Relaxed point defects in HgCdTe2 (P-4m2)

Each is one defect in a periodic cell, named by the atoms that it adds and removes. Nearby atoms may have rearranged, and its site needn't be the most stable one. Unless it was free, the lattice is the bulk crystal's, which may come from another functional.

One interstitial Ca atom (CaCd16Hg16Te32), relaxed in r2SCAN+rVV10 with the lattice free:
65
Lattice="-9.2862 -9.2761 0 -9.2862 9.2761 0 0 27.8282 -13.0662" pbc="T T T"
Hg -14.068 23.177 -12.927
Hg -9.142 32.453 -12.927
Ca -6.962 23.177 -11.664
Te -9.308 16.251 -11.399
Te -13.903 20.827 -11.399
Te -9.191 20.867 -11.411
Te -4.733 20.867 -11.411
Te -13.903 25.527 -11.399
Te -9.191 25.487 -11.411
Te -4.733 25.487 -11.411
Te -9.308 30.103 -11.399
Cd -11.67 16.205 -9.816
Cd -6.962 16.189 -9.823
Cd -16.248 20.888 -9.823
Cd -11.54 20.872 -9.816
Cd -2.384 20.872 -9.816
Cd -11.54 25.481 -9.816
Cd -6.962 20.539 -9.596
Cd -6.962 25.815 -9.596
Te -6.962 23.177 -8.309
Te -11.596 13.901 -8.192
Te -6.962 13.901 -8.17
Te -11.605 18.539 -8.21
Te -2.319 18.539 -8.21
Te -11.614 23.177 -8.192
Te -6.962 18.324 -7.997
Te -16.248 18.754 -7.997
Hg -13.934 13.901 -6.595
Hg -9.277 23.177 -6.595
Hg -13.839 9.188 -6.487
Hg -9.371 9.338 -6.487
Hg -4.553 9.338 -6.487
Hg -9.278 13.901 -6.54
Hg -4.646 13.901 -6.54
Hg -9.371 18.464 -6.487
Te -9.24 2.29 -4.975
Te -9.24 6.959 -4.975
Te -4.685 6.959 -4.975
Te -13.971 11.566 -4.975
Te -13.89 6.899 -4.838
Te -9.321 11.626 -4.838
Te -4.604 11.626 -4.838
Te -9.321 16.175 -4.838
Cd -11.518 2.256 -3.309
Cd -6.962 2.322 -3.296
Cd -6.962 6.928 -3.296
Cd -16.248 6.963 -3.278
Cd -11.518 6.993 -3.309
Cd -2.407 6.993 -3.309
Cd -11.693 11.532 -3.309
Cd -6.962 11.563 -3.278
Te -11.188 4.625 -1.833
Te -2.737 4.625 -1.833
Te -6.962 0.004 -1.668
Te -6.962 4.625 -1.656
Te -6.962 9.245 -1.668
Te -11.605 -0.013 -1.625
Te -16.248 4.625 -1.648
Te -11.605 9.263 -1.625
Hg -9.646 -4.651 -0.397
Hg -13.564 4.625 -0.397
Hg -13.952 -0.004 -0.012
Hg -9.258 -0.023 -0.012
Hg -4.666 -0.023 -0.012
Hg -9.258 9.272 -0.012
